Relaxed structures: Fm-3m Pd(110) on R-3 TiNb3O6(10-11)

4 cells of Pd(110) on 1 of TiNb3O6(10-11), with [1-11] along [1-10-1]; the film is strained by +1.4% and −3.6% in the plane and +1.0% along its normal. The learned potential PET-MAD placed the film on the substrate, for up to three pairs of terminations. DFT then relaxed up to 6 Å on each side of the interface, with the rest of the substrate held and the rest of the film rigid, and the same atoms of each slab alone.

The interface (Nb24O48Pd36Ti8), relaxed in r2SCAN+rVV10:
116
Lattice="6.6211 0 0 1.9035 6.3415 0 0 0 50.4" pbc="T T F"
O 1.625 0.918 7.192
O 4.371 2.261 7.637
Nb 2.299 2.566 7.952
O 7.024 3.34 8.194
Ti 5.228 3.79 8.394
O 3.219 4.379 8.563
O 5.484 5.669 8.662
Nb 1.663 0.123 8.964
Nb 4.212 1.126 9.419
O 6.366 0.586 9.56
O 5.064 3.034 10.106
Nb 7.215 2.46 10.154
Nb 3.054 3.518 10.544
O 7.782 4.29 10.858
O 3.457 5.619 11.032
O 4.437 0.357 11.354
Ti 8.093 6.026 11.487
Nb 2.516 1.01 11.599
O 0.473 1.513 11.978
O 3.21 2.823 12.446
O 8.212 5.673 13.323
O 2.437 0.65 13.795
Nb 0.383 1.143 14.149
Ti 3.346 2.489 14.286
O 5.096 1.821 14.372
O 1.324 2.892 14.73
O 3.626 4.232 14.918
Nb 1.692 5.005 15.245
Nb 4.238 6.041 15.629
O 6.368 5.482 15.762
O 3.15 1.599 16.188
Nb 5.28 1.039 16.321
Nb 1.205 2.076 16.706
O 5.891 2.848 17.033
O 1.573 4.189 17.221
O 4.422 5.259 17.579
Ti 6.172 4.591 17.664
Nb 2.513 5.938 17.802
O 5.178 0.088 18.155
O 1.306 1.407 18.628
O 6.308 4.258 19.504
O 2.437 5.576 19.976
Nb 7.004 6.068 20.33
Ti 1.442 1.073 20.468
O 3.193 0.405 20.553
O 6.041 1.475 20.911
O 1.723 2.816 21.099
Nb 6.409 3.589 21.426
Nb 2.335 4.625 21.811
O 4.464 4.066 21.944
O 1.246 0.182 22.369
Nb 5.28 5.965 22.503
Nb 5.922 0.66 22.887
O 3.988 1.432 23.214
O 6.291 2.773 23.402
Ti 4.268 3.175 23.846
O 2.518 3.843 23.76
Nb 7.231 4.522 23.983
O 5.178 5.014 24.337
O 7.927 6.332 24.809
O 4.404 2.841 25.686
O 7.136 4.161 26.166
Nb 5.088 4.659 26.502
Ti 8.058 6.02 26.648
O 3.182 5.354 26.703
O 4.114 0.092 27.047
O 6.429 1.408 27.281
Nb 4.468 2.185 27.613
O 2.562 2.736 28.02
Nb 7.052 3.2 28.013
O 7.843 5.139 28.531
Nb 3.321 4.573 28.66
Nb 5.869 5.63 29.038
O 2.035 0.055 29.393
O 4.318 1.36 29.567
O 7.317 2.452 29.901
Ti 2.424 1.669 30.349
Nb 5.333 3.092 30.291
O 3.283 3.543 30.461
O 5.939 4.898 30.847
Pd 4.941 6.179 32.203
Pd 5.235 1.304 32.306
Pd 7.433 2.776 32.252
Pd 2.858 4.475 32.304
Pd 0.855 0.469 33.615
Pd 3.006 2.081 33.628
Pd 5.123 3.676 33.6
Pd 7.232 5.244 33.604
Pd 5.238 1.28 35.033
Pd 7.362 2.864 34.984
Pd 2.868 4.456 35.009
Pd 5.008 6.035 35
Pd 0.861 0.489 36.393
Pd 2.981 2.078 36.391
Pd 5.117 3.662 36.384
Pd 7.25 5.243 36.388
Pd 5.232 1.283 37.783
Pd 7.364 2.868 37.783
Pd 2.874 4.454 37.783
Pd 5.005 6.039 37.783
Pd 0.857 0.491 39.142
Pd 2.988 2.076 39.142
Pd 5.119 3.662 39.142
Pd 7.25 5.247 39.142
Pd 5.238 1.288 40.523
Pd 7.369 2.873 40.523
Pd 2.879 4.458 40.523
Pd 5.01 6.044 40.523
Pd 0.862 0.493 41.945
Pd 2.993 2.078 41.945
Pd 5.124 3.664 41.945
Pd 7.255 5.249 41.945
Pd 5.238 1.283 43.23
Pd 7.369 2.868 43.23
Pd 2.879 4.454 43.23
Pd 5.011 6.039 43.23

The strained slab of Fm-3m Pd(110) alone (Pd36), relaxed in r2SCAN+rVV10:
36
Lattice="6.6211 0 0 1.9035 6.3415 0 0 0 24" pbc="T T F"
Pd 5.221 1.331 6.538
Pd 7.352 2.916 6.538
Pd 2.862 4.501 6.538
Pd 4.993 6.087 6.538
Pd 0.844 0.538 7.81
Pd 2.975 2.123 7.81
Pd 5.106 3.709 7.81
Pd 7.237 5.294 7.81
Pd 5.218 1.33 9.239
Pd 7.35 2.916 9.239
Pd 2.86 4.501 9.239
Pd 4.991 6.087 9.239
Pd 0.841 0.537 10.613
Pd 2.973 2.122 10.613
Pd 5.104 3.708 10.613
Pd 7.235 5.293 10.613
Pd 5.217 1.329 12.006
Pd 7.348 2.915 12.006
Pd 2.858 4.5 12.006
Pd 4.99 6.085 12.006
Pd 0.842 0.537 13.364
Pd 2.973 2.123 13.364
Pd 5.104 3.708 13.364
Pd 7.235 5.293 13.364
Pd 5.223 1.334 14.745
Pd 7.354 2.919 14.745
Pd 2.864 4.505 14.745
Pd 4.995 6.09 14.745
Pd 0.847 0.539 16.167
Pd 2.978 2.125 16.167
Pd 5.109 3.71 16.167
Pd 7.24 5.296 16.167
Pd 5.223 1.329 17.452
Pd 7.354 2.915 17.452
Pd 2.864 4.5 17.452
Pd 4.995 6.086 17.452
